Relaxed surfaces of K2W2O7 (Cmce)

Miller indices refer to the conventional cell with roughly a = 7.5 Å, b = 13.0 Å, c = 16.0 Å. A slab's termination, or an adsorbate's site, needn't be the most stable one. Unless it was free, the lattice is the bulk crystal's, which may come from another functional.

A (001) slab (8 K, 28 O and 8 W atoms), relaxed in r2SCAN:
44
Lattice="7.3419 0 0 3.6709 6.606 0 0 0 31.2274" pbc="T T F"
O 7.337 1.773 8.039
O 7.338 4.572 8.47
K 3.668 0.495 8.637
W 7.338 3.009 9.251
O 5.858 2.858 10.317
O 8.82 2.857 10.315
O 1.583 0.035 10.378
O 5.753 0.035 10.378
K 3.668 4.456 10.537
O 3.668 1.58 11.22
W 1.835 1.157 11.685
W 5.501 1.157 11.684
O 7.339 1.524 12.126
O 2.177 0.07 13.004
O 5.158 0.071 13.004
K 7.339 4.371 12.97
O 2.224 2.885 13.101
O 5.113 2.887 13.1
W 3.668 3.108 14.159
O 3.668 4.727 14.826
O 3.67 1.945 15.488
K 5.584 0.001 15.613
K 5.428 6.605 15.614
O 7.343 4.661 15.739
O 7.345 1.879 16.401
W 7.344 3.498 17.069
O 5.9 3.719 18.127
O 8.789 3.721 18.126
O 5.855 6.535 18.223
O 8.836 6.536 18.224
K 3.674 2.235 18.258
O 3.674 5.082 19.101
W 5.511 5.449 19.543
W 9.178 5.449 19.543
O 7.345 5.026 20.007
K 7.345 2.15 20.69
O 5.26 6.571 20.849
O 9.43 6.571 20.85
O 2.193 3.749 20.912
O 5.155 3.748 20.91
W 3.674 3.597 21.976
K 7.345 6.111 22.59
O 3.675 2.034 22.758
O 3.676 4.833 23.189

A (001) slab (8 K, 28 O and 8 W atoms), relaxed in r2SCAN with the first 19 atoms held:
44
Lattice="7.3419 0 0 3.6709 6.606 0 0 0 31.0865" pbc="T T F"
O 7.342 1.555 12.145
O 2.165 0.044 13.001
O 5.177 0.044 13.001
K 7.342 4.362 12.986
O 2.223 2.878 13.096
O 5.119 2.878 13.096
W 3.671 3.104 14.148
O 3.671 4.718 14.826
O 3.671 1.935 15.473
K 1.75 0 15.614
K 5.591 0 15.614
O 7.342 4.671 15.755
O 7.342 1.888 16.401
W 7.342 3.502 17.079
O 5.894 3.728 18.132
O 8.79 3.728 18.132
K 3.671 2.244 18.242
O 5.836 6.562 18.227
O 8.848 6.562 18.227
K 1.906 0.108 7.934
K 5.436 0.108 7.934
O 7.342 1.917 8.009
O 7.342 4.781 8.427
W 7.342 3.2 9.234
O 5.893 3.025 10.279
O 8.79 3.025 10.279
O 1.509 0.138 10.395
O 5.832 0.138 10.395
K 3.671 4.522 11.016
O 3.671 1.601 11.247
W 1.847 1.198 11.76
W 5.494 1.198 11.76
O 3.671 5.147 19.156
W 5.511 5.559 19.639
W 9.173 5.559 19.639
O 7.342 5.145 20.012
O 1.539 0.148 20.835
O 5.803 0.148 20.835
O 2.18 3.879 20.933
O 5.162 3.879 20.933
K 7.342 2.169 21.723
W 3.671 3.811 22.001
O 3.671 2.332 22.906
O 3.671 5.139 23.122

A (010) slab (16 K, 56 O and 16 W atoms), relaxed in r2SCAN:
88
Lattice="7.3419 0 0 0 15.6674 0 0 0 28.772" pbc="T T F"
O 2.09 10.42 7.828
O 5.252 10.42 7.828
O 1.581 13.081 7.828
O 5.76 13.081 7.828
K 0 8.857 7.99
K 3.671 14.644 7.99
W 1.835 11.751 8.904
W 5.506 11.751 8.904
O 0 11.3 9.336
O 3.671 12.201 9.336
O 3.672 1.045 9.591
O -0.001 6.789 9.591
O 3.671 7.967 9.675
O -0.001 15.534 9.675
K 0 2.354 10.279
K 3.671 5.48 10.279
O 2.224 10.332 10.655
O 5.119 10.332 10.655
O 1.447 13.169 10.655
O 5.894 13.169 10.655
W 3.671 9.268 10.85
W 0 14.233 10.85
W 3.671 1.519 11.273
W 0 6.315 11.273
O 2.223 2.552 11.576
O 5.119 2.553 11.577
O 1.448 5.281 11.576
O 5.894 5.281 11.577
K 0 10.549 12.08
K 3.671 12.952 12.08
O 3.671 0.106 12.329
O 0 7.728 12.329
O 3.671 8.532 12.452
O 0 14.97 12.452
O 0 3.448 12.912
O 3.671 4.385 12.912
W 1.835 3.917 13.318
W 5.506 3.917 13.318
K 1.759 0 14.386
K 5.583 0 14.386
O 2.177 2.61 14.41
O 5.165 2.61 14.41
O 1.494 5.224 14.41
O 5.848 5.223 14.41
K 1.912 7.834 14.386
K 5.43 7.834 14.386
O 1.494 10.444 14.362
O 5.848 10.444 14.362
O 2.177 13.057 14.362
O 5.164 13.057 14.362
W 1.835 11.751 15.454
W 5.506 11.751 15.454
O 3.671 11.282 15.86
O 0 12.219 15.86
O 0 0.698 16.32
O 3.671 7.136 16.32
O 0 7.94 16.443
O 3.671 15.561 16.443
K 3.671 2.716 16.692
K 0 5.118 16.692
O 1.448 10.387 17.195
O 5.894 10.386 17.196
O 2.223 13.114 17.195
O 5.119 13.115 17.196
W 0 9.353 17.499
W 3.671 14.148 17.499
W 0 1.435 17.922
W 3.671 6.399 17.922
O 1.448 2.498 18.117
O 5.894 2.498 18.117
O 2.223 5.335 18.117
O 5.118 5.335 18.117
K 3.671 10.187 18.493
K 0 13.314 18.493
O 0.001 0.133 19.097
O 3.67 7.701 19.097
O 0.001 8.878 19.181
O 3.67 14.623 19.181
O 3.671 3.466 19.436
O 0 4.367 19.436
W 1.835 3.917 19.868
W 5.506 3.917 19.868
K 3.671 1.023 20.782
K 0 6.81 20.782
O 1.582 2.586 20.944
O 5.761 2.586 20.944
O 2.089 5.248 20.944
O 5.252 5.247 20.944

A (111) slab (16 K, 56 O and 16 W atoms), relaxed in r2SCAN with the first 40 atoms held:
88
Lattice="7.5574 0 0 3.5662 16.9308 0 0 0 28.9186" pbc="T T F"
O 5.081 3.108 11.738
W 5.885 1.589 12.005
W 0.93 4.106 12.33
O 7.466 5.546 12.306
O 2.555 8.413 12.322
O 4.415 10.358 12.446
O 9.249 14.272 12.413
O 10.776 16.778 12.567
O 7.586 2.693 13
K 4.841 5.397 13.043
K 6.625 13.862 13.043
O 2.341 4.436 13.312
W 10.27 15.283 13.44
K 7.736 8.052 13.495
O 5.004 7.96 13.679
O 6.864 16.409 13.719
O 5.35 1.32 13.843
W 3.881 9.26 13.944
O 4.124 14.358 13.909
O 9.736 10.745 14.009
O 9.37 15.819 14.909
W 4.102 0.373 14.975
O 7.425 12.206 15.01
O 2.632 8.313 15.075
O 2.978 1.673 15.24
O 4.684 10.155 15.2
K 7.804 1.582 15.424
W 8.836 11.281 15.478
O 5.642 5.198 15.607
K 3.141 4.237 15.875
O 7.953 6.94 15.918
K 4.924 12.702 15.875
O 8.33 9.786 16.352
O 9.857 12.292 16.506
O 7.133 16.206 16.473
O 5.427 1.22 16.596
O 8.074 4.087 16.612
W 7.053 5.528 16.589
W 2.098 8.044 16.913
O 2.901 6.525 17.181
O 6.319 1.371 7.94
O 1.384 2.429 8.209
O 6.672 14.289 8.546
O 3.792 14.368 8.519
K 9.061 15.867 8.695
O 6.526 4.028 8.824
W 7.323 2.449 8.881
K 3.653 3.79 9.202
W 5.209 13.809 9.369
O 5.092 11.911 9.626
O 1.647 7.655 9.671
K 6.855 6.483 9.759
O 3.777 9.625 10.031
O 4.204 6.728 10.549
O 6.419 9.19 10.513
O 7.194 1.619 10.584
W 3.051 8.062 10.61
O 1.447 3.744 10.676
W 5.505 10.59 10.938
O 5.215 14.614 10.931
O 4.784 0.485 11.222
K 2.029 0.387 11.431
K 9.454 11.704 11.516
O 6.752 11.551 11.713
O 4.797 15.013 17.206
K 9.652 14.86 17.403
K 5.953 9.246 17.487
O 3.199 9.148 17.697
O 6.333 11.95 17.988
W 6.043 15.974 17.981
O 6.536 5.889 18.243
W 4.931 1.571 18.308
O 8.346 8.014 18.335
O 1.563 0.443 18.405
O 3.778 2.905 18.37
O 4.205 0.008 18.888
O 6.336 1.978 19.247
K 1.127 3.15 19.16
O 6.457 14.653 19.292
W 6.339 12.755 19.549
K 4.33 5.843 19.716
W 8.216 7.184 20.038
O 1.456 5.605 20.094
K 2.488 10.697 20.224
O 7.756 12.196 20.399
O 4.877 12.275 20.373
O 6.598 7.204 20.709
O 9.221 8.262 20.978
